Relaxed surfaces of ScRuSi (P-62m)

Miller indices refer to the conventional cell with roughly a = 6.9 Å, c = 3.4 Å. A slab's termination, or an adsorbate's site, needn't be the most stable one. Unless it was free, the lattice is the bulk crystal's, which may come from another functional.

A (20-21) slab with Sc7Si3 beyond the crystal's formula (Ru11Sc18Si14), relaxed in r2SCAN+rVV10:
43
Lattice="6.8807 0 0 3.4404 8.9594 0 0 0 26.907" pbc="T T F"
Sc 8.631 6.56 7.831
Si 7.022 8.653 8.094
Sc 2.179 2.11 8.167
Sc 5.423 6.506 8.494
Sc 5.633 0.947 9.551
Si 3.363 7.46 9.739
Si 6.984 4.914 10.106
Ru 7.781 7.16 10.148
Ru 7.859 2.717 10.239
Sc 2.913 4.852 10.169
Sc 2.076 0.01 10.511
Si 3.479 2.289 10.479
Ru 5.213 6.241 11.238
Sc 5.507 3.426 11.823
Si 6.893 1.101 11.93
Ru 4.364 0.734 12.288
Ru 7.799 5.251 12.382
Si 6.919 7.491 12.398
Sc 9.675 7.488 12.372
Sc 2.106 2.605 12.764
Si 3.474 4.936 12.776
Ru 5.165 8.743 13.454
Si 6.914 3.591 14.131
Sc 5.546 5.923 14.143
Si 3.479 1.037 14.509
Sc 6.235 1.039 14.535
Ru 4.359 3.277 14.525
Ru 7.804 7.793 14.619
Si 3.453 7.427 14.977
Sc 2.067 5.101 15.084
Ru 1.772 2.286 15.669
Si 6.919 6.238 16.428
Sc 5.516 8.517 16.396
Sc 6.354 3.675 16.738
Ru 4.419 5.81 16.668
Ru 4.34 1.367 16.759
Si 3.543 3.614 16.801
Si 6.803 1.067 17.169
Sc 9.074 7.581 17.356
Sc 1.982 2.021 18.413
Sc 5.619 6.417 18.74
Si 7.022 8.834 18.813
Sc 5.191 1.967 19.076
